Relaxed point defects in Rh2Ge3Se3 (R-3)

Each is one defect in a periodic cell, named by the atoms that it adds and removes. Nearby atoms may have rearranged, and its site needn't be the most stable one. Unless it was free, the lattice is the bulk crystal's, which may come from another functional.

Ge in place of one Se atom (Ge49Rh32Se47, charge -2), relaxed in r2SCAN:
128
Lattice="0 14.0011 4.9765 12.1253 -7.0005 4.9765 12.1253 7.0005 -4.9765" pbc="T T T"
Rh 9.08 5.285 -3.711
Ge 13.065 5.158 -2.586
Ge 10.097 7.123 -2.551
Ge 13.183 8.74 -2.533
Ge 9.024 4.167 -1.58
Ge 16.14 5.735 -1.591
Ge 11.182 10.967 -1.515
Rh 9.105 1.794 -1.262
Rh 12.127 6.984 -1.302
Rh 18.152 6.997 -1.265
Se 12.994 2.931 -1.04
Se 8.214 8.275 -1.045
Se 15.191 9.774 -1.026
Se 19.031 1.547 -0.009
Se 6.907 1.553 -0.013
Se 3.936 3.75 0.005
Se 16.067 3.753 -0.006
Se 7.352 5.214 -0.006
Se 19.468 5.21 -0.015
Se 10.854 5.294 0
Se 14.234 6.766 0
Ge 11.24 8.894 -0.01
Se 12.954 12.042 -0.027
Se 10.01 14.246 -0.011
Se 13.407 15.706 -0.013
Se 9.988 2.244 1.045
Se 22.119 2.244 1.041
Se 5.178 7.531 1.046
Se 17.334 7.533 1.037
Se 9.093 11.215 1.035
Se 16.049 12.74 1.049
Se 11.261 18.015 1.033
Se 2.987 0.739 1.07
Se 15.141 0.732 1.051
Rh 0.028 3.526 1.247
Rh 9.081 8.713 1.246
Rh 9.065 -1.719 1.258
Rh 6.062 3.503 1.29
Rh 12.169 3.51 1.258
Rh 18.189 3.503 1.294
Rh 21.216 8.708 1.261
Rh 15.149 8.783 1.279
Rh 6.105 14.009 1.264
Rh 12.128 14.001 1.286
Rh 15.159 19.199 1.253
Ge 12.966 9.817 1.532
Ge 6.965 -0.61 1.577
Ge 19.107 -0.615 1.597
Ge 2.012 4.78 1.61
Ge 14.172 4.787 1.574
Ge 21.319 6.338 1.592
Ge 9.225 6.368 1.59
Ge 8.114 15.27 1.585
Ge 15.241 16.838 1.587
Ge 13.052 -1.834 2.405
Ge 10.086 0.107 2.398
Ge 13.247 1.715 2.395
Ge 6.978 8.687 2.402
Ge 19.115 8.672 2.404
Ge 4.026 10.601 2.401
Ge 16.137 10.608 2.414
Ge 7.192 12.202 2.391
Ge 19.302 12.216 2.403
Ge 4.934 1.79 2.576
Ge 17.085 1.792 2.583
Ge 8.102 3.406 2.572
Ge 20.235 3.408 2.57
Ge 5.133 5.32 2.581
Ge 17.262 5.337 2.568
Ge 11.039 12.27 2.565
Ge 14.168 13.886 2.567
Ge 11.199 15.814 2.57
Ge 10.144 9.214 3.324
Ge 9.015 -2.833 3.388
Ge 16.147 -1.277 3.399
Ge 11.222 4.128 3.383
Ge 2.94 7.658 3.386
Ge 15.078 7.673 3.392
Ge 22.205 9.222 3.393
Ge 5.165 14.615 3.4
Ge 17.29 14.619 3.396
Rh 9.104 -5.205 3.712
Rh 12.128 0.004 3.678
Rh 18.151 -0.007 3.722
Rh 9.124 5.23 3.716
Rh 21.24 5.235 3.707
Rh 3.04 5.297 3.72
Rh 15.163 5.3 3.71
Rh 6.056 10.506 3.688
Rh 12.121 10.497 3.724
Rh 18.193 10.504 3.687
Rh 24.21 10.487 3.707
Rh 3.062 15.718 3.724
Rh 15.187 15.712 3.717
Se 12.994 -4.041 3.922
Se 8.203 1.268 3.929
Se 15.187 2.771 3.925
Se 6.923 6.451 3.945
Se 19.043 6.471 3.934
Se 2.141 11.759 3.929
Se 14.275 11.762 3.934
Se 9.135 13.262 3.92
Se 21.253 13.272 3.933
Se 10.846 -1.702 4.979
Se 14.24 -0.252 4.981
Se 11.285 1.961 4.978
Se 12.964 5.05 4.961
Se 10.01 7.261 4.964
Se 13.416 8.712 4.978
Se 4.781 8.793 4.977
Se 16.914 8.802 4.995
Se 8.187 10.251 4.97
Se 20.315 10.251 4.984
Se 5.238 12.476 4.989
Se 17.361 12.456 5
Se 9.066 4.238 6.027
Se 16.052 5.739 6.022
Se 11.258 11.043 6.027
Rh 15.121 1.779 6.231
Rh 6.1 7.01 6.241
Rh 15.154 12.21 6.242
Rh 12.124 7.002 6.271
Ge 13.025 2.884 6.555
Ge 8.108 8.286 6.553
Ge 15.245 9.84 6.573
Ge 11.009 5.287 7.549
Ge 11.201 8.837 7.545
Ge 14.167 6.894 7.553
